Relaxed surfaces of BaGeO3 (P21/c)

Miller indices refer to the conventional cell with roughly a = 5.7 Å, b = 4.6 Å, c = 14.5 Å, beta = 112.5°. A slab's termination, or an adsorbate's site, needn't be the most stable one. Unless it was free, the lattice is the bulk crystal's, which may come from another functional.

A (11-2) slab (12 Ba, 12 Ge and 36 O atoms), relaxed in r2SCAN with the first 20 atoms held:
60
Lattice="7.3961 0 0 -2.4493 13.8095 0 0 0 25.4291" pbc="T T F"
O -0.71 11.16 11.359
O 3.903 4.366 11.728
O 3.556 1.433 12.035
O 1.193 4.953 12.03
O -1.323 8.322 11.984
Ge 4.641 2.762 12.108
O 3.647 11.864 12.054
Ba 0.84 2.078 12.527
Ge -0.649 9.798 12.545
Ba 3.227 9.014 12.63
Ba 6.208 5.837 12.799
Ge 2.688 5.053 12.884
Ba 1.199 12.773 12.902
Ge 4.793 12.089 13.321
O 5.788 2.987 13.376
O 3.362 6.529 13.445
O 0.845 9.899 13.399
O -1.518 13.418 13.394
O 5.532 10.485 13.701
O 2.749 3.692 14.07
O 6.709 3.398 8.324
O 3.484 9.485 8.374
O 0.947 7.673 8.501
O 5.984 0.524 8.677
O 3.843 3.942 8.715
O -0.951 10.765 8.698
Ba 3.423 1.176 9.146
Ba 5.764 8.169 9.141
Ge 6.858 1.872 9.213
Ge 2.245 8.589 9.202
Ge 5.41 4.229 9.307
Ba 3.951 11.781 9.358
Ba 1.648 5.371 9.462
Ge 0.276 11.121 9.835
O 1.196 12.59 9.845
O 0.999 1.695 9.933
O 6.154 5.624 9.93
O 3.102 7.527 10.32
O 1.464 9.856 10.284
O 5.673 2.718 10.54
O 3.762 12.133 14.889
O 0.574 4.995 15.146
O -1.063 7.324 15.109
O 3.281 9.227 15.499
O 1.04 13.156 15.496
O 0.843 2.261 15.584
Ge 1.763 3.73 15.594
Ba 0.39 9.481 15.967
Ba 5.483 3.07 16.071
Ge 4.025 10.622 16.122
Ge -0.206 6.263 16.227
Ge 2.577 12.979 16.216
Ba 3.671 6.683 16.288
Ba -1.385 13.675 16.283
O 2.989 4.086 16.732
O -1.804 10.91 16.714
O 5.9 0.518 16.752
O 1.091 7.178 16.928
O 5.95 5.366 17.055
O 2.726 11.453 17.105

A (001) slab (4 Ba, 4 Ge and 12 O atoms), relaxed in r2SCAN:
20
Lattice="4.6378 0 0 0 5.7614 0 0 0 26.8847" pbc="T T F"
O 3.467 0.298 8.034
Ba 1.228 4.562 8.434
O 3.478 3.246 8.938
Ge 3.767 1.557 9.145
O 0.92 1.52 9.497
O 3.243 1.136 10.841
Ge 1.467 0.966 11.121
O 1.195 5.014 11.168
Ba 3.571 3.775 11.871
O 1.112 2.041 12.413
O 3.526 3.72 14.471
Ba 1.067 1.987 15.014
O 3.443 0.747 15.716
Ge 3.171 4.796 15.764
O 1.395 4.625 16.043
O 3.718 4.241 17.388
Ge 0.871 4.204 17.74
O 1.16 2.516 17.946
Ba 3.41 1.199 18.451
O 1.171 5.463 18.851

A (100) slab (8 Ba, 8 Ge and 24 O atoms), relaxed in r2SCAN:
40
Lattice="4.6378 0 0 0 14.1985 0 0 0 25.9352" pbc="T T F"
Ba 3.561 0.647 8.395
Ba 3.396 7.746 8.395
O 3.488 5.375 8.717
O 3.469 12.474 8.717
O 1.199 1.372 9.089
O 1.12 8.472 9.089
Ge 3.815 4.506 10.146
Ge 3.142 11.605 10.146
O 3.259 2.772 10.244
O 0.936 4.14 10.231
O 3.698 9.871 10.244
O 1.383 11.24 10.231
Ge 1.476 2.469 10.416
Ge 0.843 9.568 10.416
O 3.499 5.241 11.686
O 3.458 12.341 11.686
O 1.189 1.808 11.977
O 1.13 8.907 11.977
Ba 1.242 6.326 12.607
Ba 1.077 13.425 12.607
Ba 3.561 2.872 13.328
Ba 3.396 9.971 13.328
O 3.449 0.291 13.958
O 3.508 7.39 13.958
O 1.18 3.957 14.249
O 1.139 11.056 14.249
Ge 3.795 6.729 15.52
Ge 3.162 13.828 15.52
O 3.255 5.058 15.704
O 0.94 6.426 15.691
O 3.702 12.157 15.704
O 1.379 13.526 15.691
Ge 1.496 4.692 15.789
Ge 0.823 11.791 15.789
O 3.439 0.726 16.846
O 3.518 7.826 16.846
O 1.169 3.823 17.218
O 1.15 10.922 17.218
Ba 1.077 1.452 17.54
Ba 1.242 8.551 17.54

A (21-4) slab (20 Ba, 20 Ge and 60 O atoms), relaxed in r2SCAN with the first 40 atoms held:
100
Lattice="10.9192 0 0 3.3507 14.2809 0 0 0 27.7742" pbc="T T F"
Ge 2.319 0.301 11.707
Ge 7.978 12.502 11.823
O 3.193 1.757 11.962
O 4.81 8.912 11.996
Ba 7.767 8.534 12.332
O 8.64 0.766 12.447
Ba 5.974 1.421 12.4
O 10.342 7.9 12.432
O 6.4 13.116 12.468
O 4.304 6.074 12.71
O 0.876 0.397 12.799
O 2.131 7.636 13.04
Ba 10.125 5.049 13.109
O 7.46 5.705 13.061
O 9.108 12.852 13.077
Ba 11.683 12.217 13.176
O 1.987 4.713 13.547
O 3.721 11.84 13.513
Ge 11.472 8.249 13.686
Ge 2.861 6.169 13.802
Ge 9.299 1.226 13.972
Ge 4.038 13.426 14.088
O 10.173 2.682 14.228
O 11.789 9.836 14.261
Ba 3.827 9.459 14.598
O 4.7 1.69 14.713
Ba 2.034 2.346 14.665
O 6.402 8.824 14.697
O 13.379 14.04 14.734
O 11.284 6.998 14.975
O 7.855 1.321 15.065
O 3.52 6.629 15.327
O 9.111 8.56 15.306
O 5.168 13.776 15.343
Ba 6.186 5.973 15.375
Ba 7.744 13.141 15.442
O 8.967 5.638 15.812
O 10.701 12.764 15.779
Ge 7.532 9.174 15.952
Ge 9.841 7.093 16.068
O 7.395 5.78 7.957
O 9.309 12.962 8.054
Ba 6.978 3.292 8.534
Ba 8.783 10.59 8.596
O 10.196 5.954 8.734
O 11.24 10.225 8.82
O 9.487 3.026 8.992
Ge 8.474 6.565 8.984
O 13.434 12.372 9.298
Ge 9.77 13.704 9.506
O 7.118 1.008 9.601
O 8.645 8.149 9.576
Ge 10.088 4.46 9.679
Ge 12.091 11.396 9.792
Ba 9.908 0.547 10.082
Ba 11.832 8.078 10.215
O 4.913 14.121 10.245
O 3.272 6.866 10.268
O 8.481 5.289 10.508
O 10.867 12.595 10.451
O 8.346 13.795 10.629
O 11.335 4.39 10.843
O 6.143 6.763 10.82
O 6.015 3.854 11.047
Ba 3.022 4.209 11.046
Ba 4.378 11.372 10.958
O 7.732 10.95 11.109
O 12.661 10.511 11.207
Ge 4.497 7.331 11.382
Ge 6.862 5.291 11.496
Ge 5.298 2.104 16.278
Ge 7.663 0.064 16.392
O 2.849 11.165 16.567
Ba 9.137 3.186 16.729
O 6.145 3.541 16.727
O 7.779 10.726 16.665
Ba 11.133 10.304 16.816
O 0.825 3.005 16.931
O 6.017 0.632 16.954
O 7.164 7.881 17.145
O 3.678 2.106 17.266
O 4.643 9.081 17.323
O 8.888 0.529 17.507
O 10.597 7.555 17.53
Ba 3.678 13.597 17.559
Ba 2.252 6.848 17.693
Ge 3.419 10.28 17.982
Ge 2.072 2.935 18.095
O 5.042 6.387 18.173
O 6.866 13.527 18.199
Ge 5.74 7.972 18.268
O 12.996 9.304 18.476
Ge 3.685 0.829 18.791
O 2.673 4.369 18.782
O 1.964 1.441 19.04
O 4.27 11.451 18.954
Ba 5.181 4.102 19.24
Ba 6.727 11.086 19.179
O 6.201 8.714 19.72
O 4.765 1.615 19.817

A (12-1) slab (20 Ba, 20 Ge and 60 O atoms), relaxed in r2SCAN with the first 40 atoms held:
100
Lattice="12.4211 0 0 0.5465 13.2247 0 0 0 27.0513" pbc="T T F"
O 5.53 2.624 11.6
O 6.181 5.521 11.616
O 6.514 11.032 11.594
Ba 6.033 8.135 11.682
O 11.383 3.942 11.766
Ge 12.061 2.292 12.048
Ba 11.56 11.65 12.015
O 10.892 1.039 12.145
O 11.119 8.752 12.202
Ge 5.256 4.258 12.32
Ge 9.443 8.896 12.58
O 3.58 4.402 12.699
O 3.807 12.115 12.755
Ba 3.139 1.503 12.885
Ge 2.638 10.861 12.852
O 3.316 9.211 13.134
Ba 8.666 5.018 13.219
O 8.186 2.121 13.307
O 8.518 7.632 13.284
O 9.169 10.529 13.3
O 1.169 10.997 13.745
O 0.186 2.588 13.751
O 0.836 5.485 13.767
Ba 0.689 8.099 13.832
O 6.039 3.907 13.917
Ge 6.717 2.256 14.199
Ba 6.215 11.615 14.166
O 5.547 1.003 14.296
O 5.775 8.716 14.353
Ge 12.332 4.222 14.471
Ge 4.099 8.86 14.731
O 10.656 4.366 14.849
O 10.884 12.079 14.906
Ba 10.216 1.467 15.036
Ge 9.714 10.825 15.003
O 10.392 9.175 15.285
Ba 3.321 4.982 15.37
O 3.174 7.596 15.435
O 2.841 2.085 15.457
O 3.824 10.493 15.451
O 9.572 8.538 8.15
O 2.229 12.303 8.777
Ba 1.498 1.696 8.877
O 1.696 9.351 8.851
O 6.369 2.575 9.035
Ge 8.154 8.863 8.975
O 7.494 10.534 9.044
Ba 7.014 5.075 9.066
O 7.01 7.64 9.266
Ge 1.235 11.03 9.288
O 11.327 2.641 9.355
Ba 11.618 8.118 9.547
O 3.617 3.646 9.587
O 11.812 5.572 9.562
O 12 11.044 9.58
Ba 4.704 11.644 9.819
O 3.982 0.913 9.923
Ge 4.85 2.43 9.863
Ge 10.87 4.187 10.005
O 4.212 8.94 10.141
O 9.127 4.38 10.238
Ge 2.544 8.835 10.376
Ba 8.591 1.653 10.647
Ge 7.999 11.049 10.718
O 9.114 12.313 10.827
O 8.693 9.324 10.931
Ba 1.7 4.989 11.037
O 1.614 7.612 11.121
O 2.067 10.528 11.091
O 1.178 2.096 11.278
O 8.177 11.021 15.774
O 7.741 5.505 15.93
O 7.288 2.589 15.961
Ba 7.655 8.129 16.015
O 0.662 3.793 16.12
O 0.24 0.804 16.224
Ge 1.356 2.068 16.333
Ba 0.763 11.464 16.405
Ge 6.81 4.282 16.675
O 12.648 8.737 16.813
O 5.142 4.178 16.91
Ge 10.905 8.93 17.046
O 5.372 12.204 17.129
Ba 4.651 1.473 17.232
Ge 4.505 10.687 17.188
O 9.775 2.073 17.471
Ba 10.157 4.999 17.504
O 9.963 7.546 17.489
O 5.738 9.471 17.464
O 10.448 10.476 17.696
Ge 8.12 2.088 17.763
O 2.345 5.478 17.786
O 1.861 2.583 18.007
Ba 2.34 8.043 17.985
O 2.986 10.543 18.016
Ge 1.2 4.255 18.076
O 7.659 3.766 18.2
Ba 7.856 11.421 18.174
O 7.125 0.814 18.274
O 12.204 4.579 18.901

A (11-1) slab (12 Ba, 12 Ge and 36 O atoms), relaxed in r2SCAN with the first 25 atoms held:
60
Lattice="7.3961 0 0 0.4589 13.228 0 0 0 27.4187" pbc="T T F"
O 1.39 12.221 11.43
O 1.193 4.507 11.511
O 5.788 2.258 12.296
O 6.073 7.771 12.348
Ge 2.688 4.38 12.362
Ba 6.208 5.159 12.485
O 6.686 10.673 12.487
O 2.749 2.756 13.151
Ba 3.227 8.27 13.153
O 3.362 5.659 13.29
Ge 6.747 9.049 13.276
O 3.647 11.172 13.342
O 0.845 8.923 14.126
O 0.648 1.209 14.207
Ba 1.199 11.827 14.398
Ge 1.733 2.473 14.625
O 5.532 9.41 14.571
Ge 4.793 11.058 14.624
O 0.994 4.121 14.678
Ba 5.328 1.704 14.851
O 5.878 12.322 15.042
O 5.681 4.608 15.123
O 2.88 2.359 15.907
Ge 7.175 4.481 15.973
O 3.165 7.872 15.959
O 3.723 4.706 8.157
O 0.94 8.011 8.799
Ba 1.503 5.555 9.103
Ge 4.932 4.42 9.274
O 3.486 9.739 9.271
O 5.572 2.751 9.523
Ba 5.751 8.262 9.489
O 6.151 5.547 9.703
Ge 2.243 8.631 9.77
O 6.557 10.854 9.801
O 3.085 7.274 10.512
O 3.451 1.079 10.756
Ba 4.131 11.704 10.751
Ge 4.652 2.258 10.998
O 3.951 3.992 11.039
Ge 7.755 10.89 11.02
O 1.411 9.453 11.186
Ba 0.844 1.542 11.396
Ba 3.434 5.129 16.231
O 3.733 10.741 16.156
Ba 0.475 8.283 16.702
O 7.172 2.904 16.769
O 0.535 5.787 16.794
Ge 3.997 9 16.946
O 0.961 11.362 16.984
O 5.125 1.09 17.462
O 5.562 9.081 17.584
Ge 2.526 11.223 17.658
Ba 5.995 12.045 17.981
Ge 5.997 2.468 18.169
O 4.726 3.67 18.228
O 2.743 9.531 18.168
Ba 2.354 1.864 18.394
O 3.311 12.47 18.477
O 7.209 1.907 19.261

A (12-3) slab (24 Ba, 24 Ge and 72 O atoms), relaxed in r2SCAN with the first 48 atoms held:
120
Lattice="12.4211 0 0 -1.1852 13.9748 0 0 0 29.1603" pbc="T T F"
Ge 2.638 9.548 12.211
Ba 0.689 6.618 12.293
O 9.169 9.094 12.535
O 3.807 10.77 12.504
O 7.262 0.704 12.555
O -0.983 13.003 12.585
Ba 3.321 3.18 12.796
Ge 1.372 0.25 12.879
O 5.775 7.045 12.978
O 0.694 1.907 13.119
O 1.169 9.402 13.101
Ge 4.099 7.065 13.382
Ba 3.686 13.216 13.432
O 7.912 3.456 13.461
Ge 6.987 2.036 13.743
O 3.174 5.646 13.663
Ba 6.215 9.86 13.693
O 10.392 7.195 14.006
O 8.732 13.675 14.023
O 5.311 2.057 14.147
Ge 9.714 8.852 14.246
Ba 7.765 5.922 14.329
O 10.884 10.074 14.54
O 1.917 0.008 14.59
O 3.824 8.398 14.57
O 6.093 12.306 14.62
Ba 10.398 2.483 14.832
Ge 7.263 13.529 14.914
O 0.43 6.349 15.013
O 8.245 8.706 15.137
O 7.77 1.211 15.154
Ge 11.175 6.369 15.417
O 2.568 2.759 15.497
Ba 10.762 12.52 15.467
O 10.25 4.95 15.699
Ba 0.87 9.164 15.728
Ge 1.643 1.34 15.778
O 5.048 6.499 16.042
O 3.387 12.979 16.059
O -0.033 1.361 16.182
Ge 4.369 8.156 16.282
Ba 2.42 5.226 16.364
O 10.9 7.702 16.605
O 5.539 9.378 16.575
O 7.809 13.286 16.626
O 0.749 11.61 16.656
Ba 5.053 1.787 16.867
Ge 1.919 12.833 16.95
O 1.524 9.303 8.029
O 2.711 11.947 8.48
O 4.04 2.658 8.833
Ge 1.437 10.869 8.842
O 4.192 8.519 9.041
Ba 1.991 4.334 9.203
Ge 2.492 8.324 9.201
O 6.544 4.527 9.291
O 0.066 11.659 9.432
Ba 2.993 0.299 9.473
O 1.777 6.831 9.585
Ba 4.754 11.138 9.738
Ge 5.169 3.588 9.779
O 8.206 1.061 10.02
O 8.575 8.477 10.089
O 0.766 1.787 10.203
Ba 5.8 6.881 10.305
O 2.1 9.756 10.446
O 4.389 13.585 10.56
O 4.13 4.699 10.683
O 9.271 11.371 10.742
Ge 6.702 0.88 10.827
Ba 8.57 3.678 10.769
Ge 8.317 10.001 10.948
O 5.873 2.462 11.046
O 11.194 7.777 11.075
O 6.645 10.16 11.203
Ge 9.542 7.564 11.322
Ba 9.053 13.9 11.387
Ge 0.069 2.651 11.541
O 0.816 4.226 11.531
Ba -0.734 10.566 11.615
O 8.632 6.175 11.711
O 10.766 2.559 11.788
O 2.874 0.331 12.032
O 3.33 7.917 11.977
O 2.868 8.075 17.128
O 2.411 0.489 17.184
O 9.531 2.23 17.45
O 7.397 5.847 17.372
Ba 5.29 11.815 17.546
O 4.925 4.18 17.63
Ge 5.673 5.755 17.619
Ge 8.621 0.841 17.839
Ba 7.924 8.481 17.773
O 10.332 12.221 17.957
O 6.968 0.629 18.085
O -0.132 5.944 18.114
Ge 8.66 12.38 18.213
Ge 11.461 7.526 18.333
Ba 9.593 4.728 18.391
O 7.706 11.01 18.418
O 1.612 3.707 18.477
O 0.167 8.796 18.6
O 2.457 12.624 18.715
Ba -0.059 1.525 18.856
O 4.976 6.619 18.958
O 9.956 7.345 19.14
O 8.402 13.904 19.071
Ge 0.572 4.818 19.381
Ba -0.197 11.242 19.422
O 3.965 1.575 19.576
Ba 2.749 8.107 19.687
O 4.49 10.722 19.729
O 11.618 3.879 19.869
Ge 3.25 0.082 19.96
Ba 3.751 4.072 19.957
O 0.364 13.862 20.119
O 1.701 5.748 20.327
Ge 3.12 11.511 20.318
O 1.845 10.434 20.68
O 3.032 13.078 21.132

A (310) slab (28 Ba, 28 Ge and 84 O atoms), relaxed in r2SCAN with the first 60 atoms held:
140
Lattice="14.1985 0 0 2.0988 14.9121 0 0 0 29.4778" pbc="T T F"
O 12.437 0.486 12.434
O 5.338 0.55 12.459
O 9.964 5.2 12.507
Ge 4.584 5.114 12.604
O 2.864 5.661 12.685
Ge 11.683 5.661 12.814
Ba 6.373 12.693 12.906
O 5.341 10.248 12.95
O 12.44 10.278 12.962
Ba 13.472 12.822 12.956
Ba 0.727 0.159 13.185
Ba 7.826 0.288 13.234
O 1.758 2.704 13.179
O 8.857 2.733 13.19
Ge 2.515 7.321 13.326
O 11.334 7.32 13.455
Ge 9.615 7.868 13.537
O 4.235 7.781 13.633
O 8.86 12.431 13.681
O 1.761 12.496 13.706
O 12.437 4.813 14.103
O 5.338 4.877 14.128
O 9.964 9.528 14.176
Ge 4.584 9.441 14.272
O 2.864 9.989 14.354
Ge 11.683 9.988 14.483
Ba 4.274 2.108 14.575
Ba 11.373 2.237 14.625
O 5.341 14.575 14.619
O 12.44 14.605 14.63
O 1.758 7.031 14.847
Ba 0.727 4.486 14.853
Ba 7.826 4.615 14.903
O 8.857 7.061 14.859
Ge 2.515 11.648 14.995
O 11.334 11.647 15.124
Ge 9.615 12.195 15.206
O 6.762 1.847 15.35
O 4.235 12.108 15.302
O 13.861 1.911 15.375
O 12.437 9.14 15.772
O 5.338 9.204 15.797
O 9.964 13.855 15.845
Ge 4.584 13.768 15.941
O 2.864 14.316 16.022
Ba 4.274 6.436 16.244
Ge 11.683 14.315 16.152
O 3.242 3.99 16.288
O 10.342 4.02 16.299
Ba 11.373 6.565 16.293
Ba 14.925 8.814 16.522
O 1.758 11.358 16.516
O 8.857 11.388 16.528
Ba 7.826 8.942 16.572
Ge 0.417 1.063 16.663
O 9.235 1.062 16.793
Ge 7.516 1.61 16.874
O 2.136 1.523 16.971
O 6.762 6.174 17.019
O 13.861 6.238 17.043
O 7.612 12.329 8.128
O 14.162 11.802 8.184
Ba 14.956 14.113 8.303
Ba 8.913 14.435 8.298
O 11.428 14.604 8.383
O 3.222 14.168 8.969
O 4.911 11.83 9.407
Ge 6.678 12.008 9.488
O 5.551 1.373 9.664
O 12.364 1.36 9.664
Ge 13.41 11.388 9.663
O 12.048 10.335 9.895
Ba 6.257 3.83 9.952
Ba 13.361 3.839 10.046
Ge 4.33 13.459 10.019
Ge 11.568 14.122 10.016
O 6.202 13.881 10.225
O 12.983 13.085 10.341
O 1.549 3.667 10.408
O 8.595 3.702 10.431
O 10.074 13.488 10.663
O 7.313 11.054 10.769
Ge 4.577 0.684 10.914
O 14.574 10.96 10.922
O 2.905 1.234 11.084
O 9.886 0.518 11.19
Ge 11.53 1.217 11.166
O 5.586 5.882 11.403
O 12.646 5.872 11.392
Ba 13.435 8.518 11.424
Ba 9.955 10.881 11.399
Ba 6.43 8.378 11.503
Ge 2.489 2.93 11.616
Ba 2.696 10.779 11.643
O 11.233 2.939 11.652
O 3.91 13.186 11.669
Ge 9.54 3.585 11.844
O 4.222 3.481 11.863
O 1.759 8.305 12.138
O 8.815 8.262 12.064
O 12.44 13.331 17.339
O 5.383 13.373 17.414
Ge 2.56 3.139 17.634
O 7.878 3.243 17.615
O 0.867 3.785 17.826
O 10.288 8.449 17.809
Ba 11.503 10.856 17.835
Ge 9.611 3.794 17.862
Ba 7.769 13.258 17.975
O 6.513 0.842 18.075
O 13.652 0.852 18.086
Ba 4.244 10.754 18.079
Ba 14.962 13.118 18.053
Ge 14.768 5.507 18.312
O 2.214 6.206 18.288
O 9.195 5.49 18.394
Ge 7.523 6.04 18.564
O 13.823 10.676 18.556
O 6.886 10.582 18.709
O 4.125 8.148 18.815
O 3.505 3.022 19.047
O 10.551 3.057 19.07
O 1.216 8.551 19.137
O 7.996 7.754 19.252
Ba 12.937 2.885 19.432
Ba 5.843 2.893 19.525
Ge 2.63 7.514 19.462
Ge 9.868 8.177 19.459
O 2.151 11.301 19.583
O 6.549 5.351 19.814
O 13.935 5.364 19.814
Ge 14.987 10.248 19.815
Ge 7.52 9.628 19.99
O 9.287 9.806 20.071
O 10.976 7.468 20.509
O 2.771 7.032 21.095
Ba 5.285 7.201 21.179
Ba 13.441 7.522 21.175
O 6.586 9.306 21.349
O 14.235 9.834 21.294

A (21-2) slab (20 Ba, 20 Ge and 60 O atoms), relaxed in r2SCAN with the first 40 atoms held:
100
Lattice="10.9192 0 0 0.3108 13.2323 0 0 0 28.0433" pbc="T T F"
Ge 1.452 4.438 11.724
Ge 6.569 11.066 12.033
O 7.299 9.427 12.246
Ba 7.085 1.722 12.531
O 1.265 2.821 12.507
Ba 1.664 8.34 12.604
O 4.42 2.354 12.711
O 10.008 8.971 12.727
O 9.866 1.256 12.827
O 1.77 5.732 12.807
O 4.621 7.871 12.791
O 7.444 12.347 12.771
O 7.302 4.632 12.871
O 1.971 11.249 12.887
Ba 4.727 5.262 12.994
O 5.126 10.781 13.091
Ba 10.224 11.881 13.067
O 10.011 4.175 13.352
Ge 10.74 2.537 13.565
Ge 4.938 9.164 13.874
Ge 8.432 4.531 14.169
Ge 2.63 11.159 14.478
O 3.36 9.52 14.691
Ba 3.146 1.814 14.976
O 8.244 2.914 14.952
Ba 8.644 8.433 15.049
O 0.48 2.446 15.156
O 0.681 7.963 15.236
O 6.068 9.063 15.173
O 3.504 12.439 15.216
O 5.927 1.349 15.272
O 3.362 4.724 15.316
O 8.749 5.824 15.253
O 8.951 11.341 15.333
Ba 0.787 5.355 15.44
O 1.186 10.874 15.537
Ba 6.285 11.974 15.513
O 6.071 4.268 15.797
Ge 6.801 2.629 16.011
Ge 0.999 9.257 16.32
O 1.61 8.033 7.658
O 4.165 4.891 8.059
O 10.008 11.541 8.151
O 6.731 0.854 8.264
O 6.927 3.935 8.428
Ba 7.552 11.686 8.378
Ba 1.891 5.729 8.479
Ge 2.223 8.853 9.02
O 3.614 9.907 9.029
Ge 6.966 2.288 9.104
Ge 5.379 4.557 9.162
Ge 10.69 11.087 9.642
O 5.309 2.833 10.041
O 0.944 9.792 9.961
O 2.674 7.594 10.214
Ba 5.331 8.25 10.243
Ba 10.922 1.628 10.261
O 8.256 2.329 10.264
O 2.805 1.238 10.399
O 0.307 4.506 10.417
O 5.843 5.675 10.387
O 8.469 7.733 10.396
O 5.985 11.201 10.42
Ba 8.565 5.217 10.607
O 9.184 10.61 10.59
Ba 3.194 11.859 10.638
O 0.446 12.415 10.556
O 3.069 4.103 10.935
Ge 3.776 2.455 11.093
Ge 8.875 9.04 11.417
Ge 4.495 4.655 16.626
Ge 9.594 11.24 16.95
O 10.301 9.592 17.108
Ba 10.176 1.836 17.406
Ba 4.805 8.478 17.437
O 2.005 1.28 17.487
O 4.187 3.085 17.453
O 7.385 2.494 17.623
O 4.901 5.962 17.647
O 2.144 9.189 17.627
O 10.565 12.457 17.645
O 7.527 8.02 17.656
Ba 8.04 5.445 17.8
O 10.696 6.102 17.83
O 5.114 11.366 17.779
Ba 2.448 12.067 17.782
O 8.061 10.862 18.002
O 1.507 3.903 18.083
Ge 2.68 2.608 18.401
Ge 7.991 9.138 18.881
Ge 6.405 11.407 18.939
O 9.756 3.788 19.014
Ge 0.228 4.842 19.023
Ba 0.559 7.966 19.565
O 6.443 9.761 19.615
Ba 5.818 2.009 19.666
O 6.639 12.841 19.779
O 3.362 2.154 19.893
O 9.205 8.804 19.984
O 0.841 5.662 20.385

A (210) slab (20 Ba, 20 Ge and 60 O atoms), relaxed in r2SCAN with the first 40 atoms held:
100
Lattice="10.9192 0 0 -2.7291 13.9337 0 0 0 28.8" pbc="T T F"
Ge 7.7 1.933 12.46
O 4.262 4.139 12.544
O 6.026 10.591 12.587
O 2.871 11.1 12.56
O 6.971 3.542 12.835
Ge 5.838 8.802 12.753
O 8.343 12.169 12.837
Ba 1.687 4.685 12.882
O 9.649 5.191 12.871
Ba 0.205 11.629 12.951
Ba 0.106 0.761 13.527
O 2.887 0.221 13.641
O 1.581 7.2 13.606
Ba -1.376 7.705 13.596
O 4.259 8.848 13.643
Ge 5.392 3.588 13.725
O 8.359 1.29 13.917
O 5.204 1.799 13.89
O 6.968 8.252 13.933
Ge 3.53 10.458 14.018
Ge 3.761 1.161 14.782
O 0.323 3.367 14.867
O 2.086 9.82 14.91
O -1.069 10.329 14.883
Ge 1.898 8.031 15.075
O 3.031 2.77 15.157
Ba 8.666 3.914 15.204
O 5.71 4.419 15.194
O 4.404 11.398 15.159
Ba 7.184 10.858 15.273
Ba 4.356 13.923 15.849
O 8.56 6.428 15.929
Ba 5.604 6.933 15.918
Ge 1.452 2.817 16.047
O 0.32 8.077 15.965
O 7.137 13.383 15.963
O 4.42 0.519 16.24
O 1.265 1.028 16.212
O 3.028 7.48 16.256
Ge -0.41 9.686 16.34
O 0.242 12.409 8.136
O 0.974 5.92 8.161
Ba 9.597 6.704 8.64
Ba -2.158 12.722 8.569
O 9.042 9.131 8.744
O 0.178 1.213 9.236
O 2.17 3.349 9.261
Ge 1.676 5.047 9.411
Ge 1.019 11.756 9.509
O 2.323 10.606 9.561
Ge 0.82 2.476 10.143
O 8.225 5.189 10.308
Ge -1.244 9.452 10.298
O 6.943 11.909 10.251
O 0.053 4.225 10.411
O -0.458 11.05 10.44
O 2.706 5.854 10.532
Ba 4.153 12.334 10.731
O 1.464 12.988 10.697
Ba 5.606 5.516 10.81
O -0.235 8.162 10.914
Ba 2.449 8.5 11.11
Ba 4.029 1.394 11.335
O 6.731 0.961 11.429
Ge 9.318 4.38 11.379
O 5.415 7.896 11.351
O 9.147 2.623 11.592
O 8.422 9.645 11.582
O 1.461 2.163 11.717
Ge 7.501 11.188 11.704
Ge 10.708 0.431 17.096
O 5.83 9.456 17.083
O 9.788 1.974 17.218
O 9.062 8.995 17.208
O 1.875 3.722 17.449
Ge 8.892 7.239 17.421
O 0.559 10.658 17.371
Ba 3.261 10.225 17.465
Ba 4.841 3.118 17.69
O 7.525 3.457 17.886
Ba 1.685 6.103 17.99
O 3.097 12.565 18.102
Ba 0.409 13.218 18.069
O 4.584 5.764 18.268
O 7.749 0.569 18.36
O 7.237 7.394 18.389
Ge 8.534 2.166 18.502
O -0.935 6.43 18.492
O -2.382 13.644 18.549
Ge 6.471 9.143 18.657
O 4.967 1.013 19.239
Ge 3.542 13.797 19.291
Ge 5.614 6.572 19.389
O 5.121 8.27 19.539
O 7.113 10.406 19.564
O 9.168 2.487 20.056
Ba 8.613 4.915 20.16
Ba 6.719 12.831 20.23
O 6.317 5.699 20.639
O 4.319 13.144 20.664
